Relaxed point defects in ScAuIn (P-62m)

Each is one defect in a periodic cell, named by the atoms that it adds and removes. Nearby atoms may have rearranged, and its site needn't be the most stable one. Unless it was free, the lattice is the bulk crystal's, which may come from another functional.

One Sc vacancy (Au18In18Sc17), relaxed in r2SCAN:
53
Lattice="7.6401 0 -7.2655 -3.82 6.6165 -7.2655 3.82 6.6165 7.2655" pbc="T T T"
Au 3.834 6.616 -10.927
In 4.852 4.831 -9.057
In 4.852 8.402 -9.057
In 1.632 6.616 -9.017
Sc 6.146 2.612 -7.271
Sc 2.27 3.978 -7.257
Sc 6.823 6.616 -7.263
Sc 2.27 9.255 -7.257
Sc 6.146 10.621 -7.271
Au 3.76 6.616 -7.228
In 1.558 6.616 -5.559
Au 7.65 4.401 -5.49
Au 7.65 8.831 -5.49
Au 3.824 2.208 -5.439
In 4.868 4.792 -5.45
In 4.868 8.441 -5.45
Au 3.824 11.025 -5.439
Au 0.015 4.337 -5.327
Au 0.015 8.896 -5.327
Au 3.754 6.616 -3.693
Sc 6.831 6.616 -3.664
Sc 6.174 2.596 -3.637
Sc 2.293 4.022 -3.627
Sc -0.823 6.616 -3.646
Sc 2.293 9.211 -3.627
Sc 6.174 10.637 -3.637
Au 3.861 2.273 -1.954
Au 3.861 10.96 -1.954
In 9.321 6.616 -1.86
Au -0.01 4.401 -1.807
Au 7.644 4.396 -1.788
In 4.889 4.85 -1.85
In 1.707 6.616 -1.837
In 4.889 8.383 -1.85
Au -0.01 8.832 -1.807
Au 7.644 8.837 -1.788
In 1.119 1.8 -1.727
In 1.119 11.433 -1.727
Sc 2.356 4.005 -0.005
Au 3.801 6.616 -0.02
Sc 6.849 6.616 0.005
Au 11.335 6.616 -0.02
Sc 2.356 9.228 -0.005
In 1.11 1.773 1.718
In 1.11 11.46 1.718
In 4.88 4.856 1.829
In 1.749 6.616 1.846
In 4.88 8.377 1.829
In 9.343 6.616 1.866
Sc 2.288 3.986 3.634
Sc 2.288 9.247 3.634
Au 3.848 6.616 3.71
Sc 6.825 6.616 3.672

One Au vacancy (Au17In18Sc18), relaxed in r2SCAN:
53
Lattice="7.6401 0 -7.2655 -3.82 6.6165 -7.2655 3.82 6.6165 7.2655" pbc="T T T"
Au 3.82 6.616 -11.067
In 4.83 4.868 -9.138
In 1.801 6.616 -9.138
In 4.83 8.365 -9.138
Sc 6.05 2.754 -7.274
Sc -0.64 6.616 -7.274
Sc 6.05 10.479 -7.274
Sc 2.313 4.007 -7.244
Au 3.82 6.616 -7.205
Sc 6.833 6.616 -7.244
Sc 2.313 9.226 -7.244
In 4.86 4.816 -5.361
In 1.741 6.616 -5.361
In 4.86 8.417 -5.361
Au 3.805 2.192 -5.341
Au -0.004 4.392 -5.341
Au 7.659 4.417 -5.341
Au -0.004 8.841 -5.341
Au 7.659 8.816 -5.341
Au 3.805 11.041 -5.341
Sc 6.169 2.547 -3.698
Sc -0.879 6.616 -3.698
Sc 6.169 10.686 -3.698
Sc 2.284 3.956 -3.595
Sc 6.892 6.616 -3.595
Sc 2.284 9.277 -3.595
Au 3.82 6.616 -3.55
Au 3.827 2.178 -1.925
Au -0.028 4.404 -1.925
Au 7.66 4.391 -1.925
Au -0.028 8.829 -1.925
Au 7.66 8.842 -1.925
Au 3.827 11.055 -1.925
In 4.896 4.753 -1.83
In 1.668 6.616 -1.83
In 4.896 8.48 -1.83
In 0.99 1.714 -1.574
In 9.48 6.616 -1.574
In 0.99 11.519 -1.574
Au 3.82 6.616 -0.086
Sc 2.292 3.97 -0.012
Sc 6.876 6.616 -0.012
Sc 2.292 9.263 -0.012
In 1.003 1.737 1.56
In 9.454 6.616 1.56
In 1.003 11.496 1.56
In 4.839 4.852 1.815
In 1.783 6.616 1.815
In 4.839 8.381 1.815
Sc 2.327 4.03 3.654
Au 3.82 6.616 3.744
Sc 6.807 6.616 3.654
Sc 2.327 9.203 3.654

One In vacancy (Au18In17Sc18), relaxed in r2SCAN:
53
Lattice="7.6401 0 -7.2655 -3.82 6.6165 -7.2655 3.82 6.6165 7.2655" pbc="T T T"
Au 3.832 6.616 -10.921
In 4.858 4.845 -9.058
In 1.747 6.616 -9.084
In 4.858 8.388 -9.058
Sc 6.119 2.628 -7.274
Sc 6.84 6.616 -7.264
Sc 6.119 10.605 -7.274
Sc 2.254 4.073 -7.217
Sc -0.629 6.616 -7.166
Au 3.711 6.616 -7.179
Sc 2.254 9.16 -7.217
Au 3.8 2.204 -5.453
Au 7.637 4.422 -5.457
In 4.852 4.799 -5.454
In 4.852 8.433 -5.454
Au 7.637 8.811 -5.457
Au 3.8 11.029 -5.453
Au 0.024 4.424 -5.447
Au 0.024 8.809 -5.447
Sc 2.257 4.086 -3.692
Sc -0.678 6.616 -3.732
Au 3.719 6.616 -3.731
Sc 2.257 9.147 -3.692
Sc 6.137 2.615 -3.646
Sc 6.825 6.616 -3.642
Sc 6.137 10.618 -3.646
In 4.861 4.818 -1.864
In 1.728 6.616 -1.856
In 4.861 8.415 -1.864
In 1.086 1.833 -1.794
Au 3.838 2.22 -1.846
Au -0.001 4.415 -1.799
Au 7.631 4.387 -1.81
In 9.329 6.616 -1.779
Au -0.001 8.818 -1.799
Au 7.631 8.846 -1.81
Au 3.838 11.013 -1.846
In 1.086 11.4 -1.794
Sc 2.335 4.022 0.001
Au 3.812 6.616 -0.027
Sc 6.796 6.616 -0.001
Sc 2.335 9.211 0.001
In 1.05 1.816 1.791
In 4.847 4.835 1.842
In 1.746 6.616 1.842
In 9.367 6.616 1.788
In 4.847 8.398 1.842
In 1.05 11.417 1.791
Sc 6.844 6.616 3.643
Sc 2.308 3.998 3.653
Au 3.807 6.616 3.713
Sc 2.308 9.235 3.653
Au 3.831 6.616 7.239
